Relaxed structures: P212121 Ag2GeO3(010) on R-3c Al2O3(01-12)

1 cell of Ag2GeO3(010) on 2 of Al2O3(01-12), with [100] along [2-1-10]; the film is strained by +2.1% and −2.5% in the plane and +0.1% along its normal. The learned potential PET-MAD placed the film on the substrate, for up to three pairs of terminations. DFT then relaxed up to 6 Å on each side of the interface, with the rest of the substrate held and the rest of the film rigid, and the same atoms of each slab alone.

The interface (28 Ag, 40 Al, 14 Ge and 102 O atoms), relaxed in r2SCAN+rVV10:
184
Lattice="4.7491 0 0 0 10.229 0 0 0 53.76" pbc="T T F"
O 3.141 1.017 6.603
O 3.983 3.575 6.605
O 3.141 6.132 6.603
O 3.983 8.689 6.605
Al 4.614 0.123 7.012
Al 2.51 2.68 7.012
Al 4.614 5.237 7.012
Al 2.51 7.795 7.012
O 0.93 1.597 7.518
O 1.445 4.154 7.518
O 0.93 6.712 7.518
O 1.445 9.268 7.518
Al 2.357 0.474 8.293
Al 0.019 3.032 8.294
Al 2.357 5.589 8.293
Al 0.019 8.146 8.294
O 3.11 2.291 8.742
O 4.014 4.849 8.743
O 3.11 7.406 8.742
O 4.014 9.964 8.743
O 1.638 0.562 10.019
O 0.736 3.118 10.02
O 1.638 5.676 10.019
O 0.736 8.232 10.02
Al 2.376 2.348 10.405
Al 4.748 4.905 10.406
Al 2.376 7.463 10.405
Al 4.748 10.02 10.406
O 3.829 1.233 11.113
O 3.295 3.791 11.113
O 3.829 6.348 11.113
O 3.295 8.905 11.113
Al 2.375 0.119 11.821
Al 0 2.676 11.821
Al 2.375 5.233 11.821
Al 0 7.79 11.821
O 1.647 1.909 12.176
O 0.727 4.466 12.176
O 1.647 7.023 12.176
O 0.727 9.58 12.176
O 3.102 0.206 13.521
O 4.022 2.763 13.521
O 3.102 5.32 13.521
O 4.022 7.878 13.521
Al 2.375 1.996 13.877
Al 0 4.553 13.877
Al 2.375 7.11 13.877
Al 0 9.668 13.877
O 0.92 0.881 14.585
O 1.454 3.438 14.585
O 0.92 5.995 14.585
O 1.454 8.553 14.585
Al 0 2.323 15.293
Al 2.375 4.881 15.293
Al 0 7.438 15.293
Al 2.375 9.995 15.293
O 3.102 1.556 15.648
O 4.022 4.114 15.648
O 3.102 6.671 15.648
O 4.022 9.228 15.648
O 0.727 2.411 16.993
O 1.647 4.968 16.993
O 0.727 7.525 16.993
O 1.647 10.082 16.993
Al 2.375 1.643 17.349
Al 0 4.201 17.349
Al 2.375 6.758 17.349
Al 0 9.315 17.349
O 3.292 8.203 18.037
O 3.829 0.533 18.056
O 3.295 3.082 18.067
O 3.828 5.637 18.05
Al 0.003 7.087 18.726
Al 0 1.966 18.78
Al 2.376 4.52 18.774
Al 2.375 9.647 18.77
O 0.727 3.758 19.136
O 1.641 6.312 19.122
O 0.729 8.874 19.129
O 1.639 1.204 19.16
O 4.004 7.152 20.381
O 3.096 9.714 20.437
O 4.022 2.059 20.498
O 3.095 4.604 20.486
Al 4.74 3.825 20.829
Al 2.378 6.387 20.812
Al 4.73 8.997 20.818
Al 2.381 1.258 20.895
O 0.913 5.297 21.55
O 0.939 0.122 21.621
O 1.414 2.739 21.622
O 1.462 7.8 21.577
Al 4.695 6.775 22.026
Al 4.726 1.543 22.262
Al 2.315 4.268 22.366
Al 2.399 9.252 22.357
O 4.028 8.43 22.509
O 3.134 0.752 22.573
O 3.201 5.93 22.603
O 3.914 3.384 22.669
O 1.485 4.326 24
O 0.521 1.679 24.053
Ge 0.057 3.379 24.247
O 2.016 8.915 24.207
Ag 4.268 9.794 24.433
Ag 3.989 6.642 24.582
Ag 2.382 1.564 25.362
O 3.869 3.621 25.665
Ge 1.692 8.435 25.839
O 0.89 6.898 26.021
Ag 2.301 5.102 26.067
O 0.696 9.791 26.441
O 3.062 8.341 26.994
O 3.198 0.927 27.52
Ag 4.641 2.553 27.637
Ge 4.098 9.672 27.605
Ag 4.297 6.164 27.79
O 1.113 4.282 27.923
O 0.106 9.387 29.136
Ag 1.704 1.049 29.259
Ge 1.896 4.522 29.432
Ag 1.367 7.691 29.405
O 2.766 6.029 29.501
O 3.112 3.247 29.724
O 0.736 4.506 30.794
O 0.391 1.724 31.017
Ag 3.742 0.06 31.114
Ge 4.271 3.231 31.086
Ag 4.079 6.706 31.257
O 2.473 8.6 31.384
O 3.483 3.487 32.604
Ag 1.881 1.59 32.73
Ag 2.215 5.176 32.874
Ge 1.689 8.344 32.905
O 0.817 6.837 32.974
O 0.473 9.618 33.194
O 2.847 8.363 34.268
O 3.197 0.916 34.485
Ag 4.594 2.574 34.583
Ge 4.064 9.636 34.557
Ag 4.256 6.163 34.729
O 1.108 4.262 34.853
O 0.106 9.387 36.075
Ag 1.704 1.049 36.197
Ag 1.367 7.691 36.343
Ge 1.896 4.522 36.371
O 2.766 6.029 36.44
O 3.112 3.247 36.662
O 0.736 4.506 37.732
O 0.391 1.724 37.956
Ge 4.271 3.231 38.024
Ag 3.742 0.06 38.052
Ag 4.079 6.706 38.196
O 2.473 8.6 38.323
O 3.483 3.487 39.542
Ag 1.881 1.59 39.669
Ag 2.215 5.176 39.812
Ge 1.689 8.344 39.843
O 0.817 6.837 39.913
O 0.473 9.618 40.133
O 2.847 8.363 41.206
O 3.197 0.916 41.423
Ag 4.594 2.574 41.521
Ge 4.064 9.636 41.495
Ag 4.256 6.163 41.667
O 1.108 4.262 41.792
O 0.119 9.356 42.993
Ag 1.731 1.067 43.149
Ge 1.869 4.535 43.316
Ag 1.427 7.726 43.261
O 2.741 6.042 43.396
O 3.059 3.247 43.6
O 0.652 4.545 44.646
O 0.371 1.75 44.832
Ge 4.23 3.224 44.961
Ag 3.906 0.026 45.09
Ag 4.262 6.69 45.147
O 2.782 8.472 45.328
O 3.37 3.451 46.452
Ge 1.603 8.504 46.586
Ag 2.147 1.605 46.659
Ag 2.258 5.252 46.699
O 1.01 6.955 47.013
O 1.056 9.996 47.142

The strained slab of P212121 Ag2GeO3(010) alone (28 Ag, 14 Ge and 42 O atoms), relaxed in r2SCAN+rVV10:
84
Lattice="4.7491 0 0 0 10.229 0 0 0 38.4" pbc="T T F"
O 0.186 4.881 7.532
O 0.218 1.851 7.676
Ag 3.703 0.148 7.98
Ag 3.839 6.728 8.027
Ge 4.372 3.399 8.095
O 2.588 8.575 8.212
O 3.166 3.359 9.324
Ag 1.705 1.57 9.536
Ag 2.056 5.148 9.572
Ge 1.735 8.345 9.706
O 0.837 6.872 9.825
O 0.565 9.672 10.009
O 2.909 8.363 11.059
O 3.228 0.935 11.261
Ge 4.097 9.653 11.34
Ag 4.538 2.62 11.402
Ag 4.223 6.169 11.491
O 1.101 4.247 11.655
O 0.11 9.387 12.864
Ag 1.708 1.05 12.987
Ag 1.37 7.691 13.133
Ge 1.899 4.523 13.161
O 2.769 6.029 13.229
O 3.115 3.248 13.452
O 0.74 4.506 14.522
O 0.394 1.724 14.746
Ag 3.745 0.06 14.842
Ge 4.274 3.231 14.814
Ag 4.082 6.707 14.986
O 2.476 8.6 15.113
O 3.486 3.488 16.332
Ag 1.885 1.591 16.459
Ag 2.218 5.177 16.602
Ge 1.692 8.344 16.633
O 0.82 6.838 16.702
O 0.477 9.618 16.923
O 2.85 8.363 17.996
O 3.201 0.916 18.213
Ag 4.597 2.574 18.311
Ge 4.067 9.637 18.285
Ag 4.26 6.163 18.457
O 1.111 4.263 18.582
O 0.11 9.387 19.803
Ag 1.708 1.05 19.926
Ge 1.899 4.523 20.099
Ag 1.37 7.691 20.072
O 2.769 6.029 20.168
O 3.115 3.248 20.391
O 0.74 4.506 21.461
O 0.394 1.724 21.684
Ag 3.745 0.06 21.78
Ge 4.274 3.231 21.753
Ag 4.082 6.707 21.924
O 2.476 8.6 22.051
O 3.486 3.488 23.271
Ag 1.885 1.591 23.397
Ag 2.218 5.177 23.541
O 0.82 6.838 23.641
Ge 1.692 8.344 23.571
O 0.477 9.618 23.861
O 2.85 8.363 24.935
O 3.201 0.916 25.151
Ag 4.597 2.574 25.25
Ge 4.067 9.637 25.224
Ag 4.26 6.163 25.396
O 1.111 4.263 25.52
O 0.122 9.356 26.721
Ag 1.735 1.068 26.877
Ge 1.873 4.535 27.044
Ag 1.43 7.726 26.989
O 2.745 6.043 27.124
O 3.063 3.247 27.328
O 0.656 4.545 28.374
O 0.374 1.75 28.561
Ge 4.233 3.225 28.689
Ag 3.91 0.026 28.818
Ag 4.266 6.69 28.875
O 2.786 8.473 29.056
O 3.373 3.451 30.18
Ge 1.607 8.504 30.315
Ag 2.15 1.605 30.387
Ag 2.262 5.252 30.427
O 1.014 6.955 30.741
O 1.06 9.997 30.87

The interface (28 Ag, 40 Al, 14 Ge and 102 O atoms), relaxed in r2SCAN+rVV10:
184
Lattice="4.7491 0 0 0 10.229 0 0 0 56" pbc="T T F"
O 3.141 1.017 6.586
O 3.983 3.575 6.588
O 3.141 6.132 6.586
O 3.983 8.689 6.588
Al 4.614 0.123 6.995
Al 2.51 2.68 6.995
Al 4.614 5.237 6.995
Al 2.51 7.795 6.995
O 0.93 1.597 7.501
O 1.445 4.154 7.501
O 0.93 6.712 7.501
O 1.445 9.268 7.501
Al 2.357 0.474 8.276
Al 0.019 3.032 8.277
Al 2.357 5.589 8.276
Al 0.019 8.146 8.277
O 3.11 2.291 8.725
O 4.014 4.849 8.726
O 3.11 7.406 8.725
O 4.014 9.964 8.726
O 1.638 0.562 10.002
O 0.736 3.118 10.002
O 1.638 5.676 10.002
O 0.736 8.232 10.002
Al 2.376 2.348 10.388
Al 4.748 4.905 10.389
Al 2.376 7.463 10.388
Al 4.748 10.02 10.389
O 3.829 1.233 11.096
O 3.295 3.791 11.096
O 3.829 6.348 11.096
O 3.295 8.905 11.096
Al 2.375 0.119 11.804
Al 0 2.676 11.804
Al 2.375 5.233 11.804
Al 0 7.79 11.804
O 1.647 1.909 12.159
O 0.727 4.466 12.159
O 1.647 7.023 12.159
O 0.727 9.58 12.159
O 3.102 0.206 13.504
O 4.022 2.763 13.504
O 3.102 5.32 13.504
O 4.022 7.878 13.504
Al 2.375 1.996 13.859
Al 0 4.553 13.859
Al 2.375 7.11 13.859
Al 0 9.668 13.859
O 0.92 0.881 14.567
O 1.454 3.438 14.567
O 0.92 5.995 14.567
O 1.454 8.553 14.567
Al 0 2.323 15.275
Al 2.375 4.881 15.275
Al 0 7.438 15.275
Al 2.375 9.995 15.275
O 3.102 1.556 15.631
O 4.022 4.114 15.631
O 3.102 6.671 15.631
O 4.022 9.228 15.631
O 0.727 2.411 16.976
O 1.647 4.968 16.976
O 0.727 7.525 16.976
O 1.647 10.082 16.976
Al 2.375 1.643 17.331
Al 0 4.201 17.331
Al 2.375 6.758 17.331
Al 0 9.315 17.331
O 3.827 0.527 18.027
O 3.293 3.084 18.023
O 3.833 5.644 18.029
O 3.299 8.2 18.034
Al 4.748 1.968 18.733
Al 2.373 4.529 18.735
Al 2.377 9.638 18.743
Al 0 7.084 18.759
O 1.639 1.196 19.131
O 0.734 3.749 19.116
O 1.651 6.325 19.119
O 0.739 8.873 19.136
O 4.011 2.023 20.398
O 3.112 4.587 20.394
O 3.118 9.702 20.417
O 4.035 7.161 20.45
Al 2.356 1.302 20.843
Al 0.005 3.856 20.83
Al 2.378 6.41 20.839
Al 0.016 8.91 20.864
O 0.938 5.264 21.531
O 0.919 0.162 21.635
O 1.436 2.716 21.617
O 1.452 7.859 21.626
Al 4.614 1.666 22.13
Al 2.477 4.204 22.127
Al 2.495 9.355 22.119
Al 4.693 6.676 22.318
O 3.974 3.329 22.519
O 3.093 5.881 22.522
O 3.139 0.771 22.56
O 3.957 8.434 22.627
O 0.605 6.282 23.979
Ag 2.373 7.508 24.228
Ag 0.657 9.318 25.45
O 3.367 4.759 25.489
Ge 4.569 6.033 25.499
O 3.898 7.612 25.897
O 1.44 2.977 26.713
O 1.035 5.781 26.757
Ag 2.8 1.403 26.871
Ge 2.27 4.492 26.862
O 4.254 10.177 27.204
Ag 2.418 8.038 27.344
O 3.087 4.747 28.374
Ag 4.733 3.016 28.478
Ag 4.316 6.482 28.786
Ge 0.168 9.839 28.765
O 0.933 8.271 28.866
O 1.378 0.871 29.075
O 3.761 9.843 30.119
O 3.415 2.396 30.342
Ge 2.546 0.889 30.411
Ag 2.017 4.06 30.439
Ag 2.354 7.643 30.582
O 0.748 5.749 30.709
O 1.758 0.633 31.929
Ag 0.157 2.53 32.055
Ge 4.713 6.005 32.23
Ag 0.49 9.172 32.199
O 3.841 7.512 32.299
O 3.498 4.731 32.519
O 1.122 5.986 33.593
O 1.472 3.204 33.809
Ag 2.869 1.546 33.908
Ge 2.339 4.712 33.882
Ag 2.531 8.186 34.054
O 4.132 10.087 34.178
O 3.131 4.962 35.399
Ag 4.729 3.071 35.522
Ag 4.391 6.658 35.668
Ge 0.171 9.827 35.696
O 1.041 8.32 35.764
O 1.387 0.873 35.987
O 3.761 9.843 37.057
Ge 2.546 0.889 37.349
O 3.415 2.396 37.281
Ag 2.017 4.06 37.377
Ag 2.354 7.643 37.521
O 0.748 5.749 37.648
O 1.758 0.633 38.867
Ag 0.157 2.53 38.994
Ag 0.49 9.172 39.137
Ge 4.713 6.005 39.168
O 3.841 7.512 39.237
O 3.498 4.731 39.458
O 1.122 5.986 40.531
O 1.472 3.204 40.748
Ag 2.869 1.546 40.846
Ge 2.339 4.712 40.82
Ag 2.531 8.186 40.992
O 4.132 10.087 41.117
O 3.131 4.962 42.338
Ag 4.729 3.071 42.461
Ag 4.391 6.658 42.607
Ge 0.171 9.827 42.634
O 1.041 8.32 42.703
O 1.387 0.873 42.926
O 3.749 9.861 43.965
O 3.311 2.463 44.193
Ge 2.545 0.894 44.275
Ag 1.966 4.244 44.3
Ag 2.319 7.63 44.551
O 0.607 5.855 44.716
Ag 0.089 2.745 45.718
O 1.818 0.557 45.81
Ag 0.418 9.252 46.12
Ge 4.565 6.15 46.245
O 3.778 7.697 46.276
O 3.288 4.902 46.419
Ag 3.044 1.503 47.436
O 1.372 3.088 47.428
O 0.907 5.946 47.627
Ge 2.135 4.69 47.778
Ag 4.509 3.427 48.787
O 2.822 4.474 49.337

The strained slab of P212121 Ag2GeO3(010) alone (28 Ag, 14 Ge and 42 O atoms), relaxed in r2SCAN+rVV10:
84
Lattice="4.7491 0 0 0 10.229 0 0 0 40.32" pbc="T T F"
O 0.516 6.244 7.363
Ag 2.192 7.346 7.894
Ge 4.574 6.065 8.924
O 3.347 4.809 9.071
Ag 0.737 9.274 9.246
O 3.826 7.665 9.268
O 0.979 5.861 10.284
O 1.465 3.061 10.409
Ge 2.252 4.609 10.451
Ag 2.841 1.494 10.573
O 4.26 10.204 10.872
Ag 2.529 8.027 10.957
O 3.045 4.897 11.977
Ag 4.744 3.128 12.124
Ag 4.401 6.515 12.387
Ge 0.231 9.869 12.411
O 1.008 8.303 12.483
O 1.432 0.907 12.715
O 3.819 9.886 13.754
Ge 2.605 0.932 14.046
O 3.474 2.439 13.977
Ag 2.076 4.103 14.074
Ag 2.413 7.686 14.217
O 0.807 5.792 14.345
O 1.817 0.676 15.564
Ag 0.215 2.572 15.69
Ag 0.549 9.215 15.834
Ge 0.023 6.048 15.865
O 3.9 7.555 15.934
O 3.556 4.774 16.155
O 1.181 6.029 17.228
O 1.531 3.247 17.445
Ag 2.928 1.589 17.543
Ge 2.398 4.755 17.517
Ag 2.59 8.229 17.689
O 4.191 10.13 17.813
O 3.189 5.005 19.035
Ag 0.039 3.113 19.157
Ag 4.45 6.701 19.303
Ge 0.23 9.869 19.331
O 1.1 8.363 19.4
O 1.446 0.915 19.622
O 3.819 9.886 20.692
O 3.474 2.439 20.916
Ge 2.605 0.932 20.984
Ag 2.076 4.103 21.012
Ag 2.413 7.686 21.156
O 0.807 5.792 21.283
O 1.817 0.676 22.502
Ag 0.215 2.572 22.629
Ge 0.023 6.048 22.803
Ag 0.549 9.215 22.772
O 3.9 7.555 22.873
O 3.556 4.774 23.093
O 1.181 6.029 24.166
O 1.531 3.247 24.383
Ag 2.928 1.589 24.481
Ge 2.398 4.755 24.455
Ag 2.59 8.229 24.628
O 4.191 10.13 24.752
O 3.189 5.005 25.973
Ag 0.039 3.113 26.096
Ag 4.45 6.701 26.242
O 1.1 8.363 26.338
Ge 0.23 9.869 26.269
O 1.446 0.915 26.561
O 3.808 9.904 27.6
O 3.37 2.506 27.828
Ge 2.604 0.936 27.911
Ag 2.025 4.287 27.935
Ag 2.378 7.673 28.186
O 0.666 5.898 28.351
O 1.877 0.6 29.446
Ag 0.148 2.788 29.353
Ag 0.477 9.295 29.755
Ge 4.624 6.193 29.88
O 3.837 7.74 29.912
O 3.347 4.945 30.054
Ag 3.103 1.546 31.071
O 1.431 3.13 31.064
O 0.966 5.989 31.262
Ge 2.194 4.732 31.413
Ag 4.567 3.47 32.422
O 2.881 4.517 32.972
